Relaxed structures: Immm Na2PtO2(001) on P31c Si3N4(10-10)

3 cells of Na2PtO2(001) on 1 of Si3N4(10-10), with [110] along [0001]; the film is strained by +2.3% and −0.5% in the plane and −0.6% along its normal. The learned potential PET-MAD placed the film on the substrate, for up to three pairs of terminations. DFT then relaxed up to 6 Å on each side of the interface, with the rest of the substrate held and the rest of the film rigid, and the same atoms of each slab alone.

The interface (48 N, 24 Na, 24 O, 12 Pt and 36 Si atoms), relaxed in r2SCAN+rVV10:
144
Lattice="5.6136 0 0 0 7.7442 0 0 0 51.2" pbc="T T F"
Si 5.57 0.753 6.846
N 1.598 1.053 6.987
N 2.188 3.832 7.122
N 4.275 1.631 7.317
N 0.08 6.882 7.337
Si 2.639 2.337 7.469
N 2.951 6.314 7.694
Si 1.681 7.311 7.948
Si 2.659 4.718 8.437
Si 4.455 6.425 8.456
Si 4.406 1.581 9.136
N 4.346 4.861 9.133
N 2.893 2.305 9.287
N 0.167 2.429 9.624
N 1.585 7.73 9.617
N 4.462 7.704 9.631
N 1.467 4.974 9.751
Si 1.6 1.611 10.149
Si 5.582 4.106 10.062
Si 1.617 6.413 10.701
Si 4.442 7.4 11.303
N 0.223 6.506 11.722
N 3.018 6.502 11.699
N 5.298 3.872 11.794
N 1.53 1.687 11.87
N 4.337 1.158 12.175
Si 5.612 2.301 12.445
Si 5.612 5.221 12.829
Si 2.806 1.349 12.995
Si 2.806 6.173 13.379
N 1.53 5.03 13.65
N 2.491 0 14.03
N 4.337 5.559 13.955
N 0.218 2.664 14.132
N 3.025 2.628 14.153
Si 1.64 3.558 14.566
Si 4.447 2.557 15.144
Si 2.806 0.222 15.716
Si 4.447 5.501 15.687
N 4.337 1.028 15.96
N 3.025 6.324 16.244
N 1.644 3.872 16.265
N 4.45 3.872 16.265
N 0.218 6.324 16.287
N 1.53 1.028 16.571
Si 5.612 0.222 16.815
Si 1.64 5.501 16.844
Si 1.64 2.557 17.387
Si 4.447 3.558 17.965
N 0.218 2.628 18.378
N 3.025 2.664 18.399
N 5.298 0 18.501
N 1.53 5.559 18.576
N 4.337 5.03 18.881
Si 5.612 6.173 19.152
Si 5.612 1.349 19.536
Si 2.806 5.221 19.702
Si 2.806 2.301 20.086
N 1.53 1.158 20.356
N 4.334 1.693 20.661
N 2.502 3.873 20.751
N 0.224 6.518 20.84
N 3.038 6.489 20.864
Si 1.649 7.425 21.254
Si 4.458 6.434 21.873
Si 4.457 1.645 22.396
Si 2.821 4.1 22.435
N 4.344 4.919 22.746
N 1.649 0.01 22.923
N 4.456 0.026 22.965
N 0.233 2.484 22.959
N 3.034 2.463 23
N 1.582 4.87 23.382
Si 1.61 1.623 23.507
Si 0.003 4.094 23.659
Si 1.586 6.463 24.091
Si 4.526 7.376 24.663
N 0.254 6.546 25.062
N 2.944 6.771 25.136
N 1.483 1.579 25.308
N 5.266 3.742 25.275
Na 3.036 4.258 25.595
N 4.289 1.036 25.778
Si 5.568 2.249 25.899
Si 2.622 0.491 25.993
Na 0.25 5.316 26.872
O 2.258 0.089 27.59
O 0.192 2.497 27.6
O 3.754 4.948 27.712
Na 4.323 0.845 28.088
Pt 1.209 1.256 28.91
Pt 4.73 3.716 28.933
Pt 2.981 6.311 28.917
O 0.124 2.377 30.211
O 3.803 5.001 30.219
O 2.075 7.708 30.21
Na 1.936 3.749 30.445
Na 0.145 6.359 30.477
Na 3.852 1.235 30.719
Na 4.806 3.768 31.927
Na 2.924 6.336 31.921
Na 1.066 1.171 31.951
O 2.917 2.502 32.281
O 1.045 5.067 32.261
O 4.792 7.636 32.272
Pt 3.852 1.194 33.571
Pt 1.98 3.775 33.571
Pt 0.109 6.357 33.571
O 2.913 2.484 34.878
O 1.042 5.065 34.878
O 4.784 7.647 34.878
Na 1.042 1.193 35.21
Na 4.785 3.775 35.21
Na 2.913 6.356 35.21
Na 3.85 1.194 36.58
Na 1.978 3.775 36.58
Na 0.107 6.356 36.58
O 0.106 2.485 36.912
O 3.849 5.066 36.912
O 1.978 7.648 36.912
Pt 1.045 1.194 38.218
Pt 4.787 3.775 38.218
Pt 2.916 6.357 38.218
O 0.106 2.484 39.526
O 3.849 5.065 39.526
O 1.978 7.647 39.526
Na 3.851 1.192 39.89
Na 1.979 3.773 39.89
Na 0.108 6.355 39.89
Na 1.04 1.195 41.218
Na 4.782 3.777 41.218
Na 2.911 6.358 41.218
O 2.914 2.48 41.618
O 1.042 5.061 41.618
O 4.785 7.642 41.618
Pt 3.857 1.194 42.928
Pt 1.986 3.775 42.928
Pt 0.115 6.357 42.928
O 2.924 2.487 44.209
O 1.053 5.068 44.209
O 4.795 7.65 44.209
Na 1.044 1.208 44.379
Na 4.787 3.789 44.379
Na 2.915 6.37 44.379

The strained slab of Immm Na2PtO2(001) alone (24 Na, 24 O and 12 Pt atoms), relaxed in r2SCAN+rVV10:
60
Lattice="5.6136 0 0 0 7.7442 0 0 0 30.24" pbc="T T F"
Na 3.849 1.212 6.659
Na 1.978 3.793 6.659
Na 0.107 6.375 6.659
O 0.11 2.499 6.814
O 3.853 5.08 6.814
O 1.981 7.662 6.814
Pt 1.042 1.206 8.104
Pt 4.784 3.787 8.104
Pt 2.913 6.368 8.104
O 0.103 2.493 9.417
O 3.845 5.075 9.417
O 1.974 7.656 9.417
Na 3.846 1.201 9.804
Na 1.975 3.783 9.804
Na 0.104 6.364 9.804
Na 1.038 1.201 11.132
Na 4.78 3.783 11.132
Na 2.909 6.364 11.132
O 2.909 2.491 11.497
O 1.038 5.072 11.497
O 4.781 7.654 11.497
Pt 3.842 1.198 12.796
Pt 1.97 3.779 12.796
Pt 0.099 6.36 12.796
O 2.903 2.487 14.103
O 1.032 5.069 14.103
O 4.775 7.65 14.103
Na 1.032 1.197 14.435
Na 4.775 3.778 14.435
Na 2.904 6.36 14.435
Na 3.84 1.197 15.805
Na 1.969 3.779 15.805
Na 0.097 6.36 15.805
O 0.097 2.488 16.137
O 3.839 5.07 16.137
O 1.968 7.651 16.137
Pt 1.035 1.198 17.443
Pt 4.777 3.779 17.443
Pt 2.906 6.36 17.443
O 0.097 2.487 18.751
O 3.839 5.069 18.751
O 1.968 7.65 18.751
Na 3.841 1.196 19.114
Na 1.97 3.777 19.114
Na 0.098 6.358 19.114
Na 1.03 1.199 20.443
Na 4.772 3.78 20.443
Na 2.901 6.362 20.443
O 2.904 2.483 20.843
O 1.033 5.065 20.843
O 4.775 7.646 20.843
Pt 3.847 1.198 22.153
Pt 1.976 3.779 22.153
Pt 0.105 6.36 22.153
O 2.914 2.49 23.434
O 1.043 5.072 23.434
O 4.785 7.653 23.434
Na 1.034 1.211 23.604
Na 4.777 3.793 23.604
Na 2.906 6.374 23.604
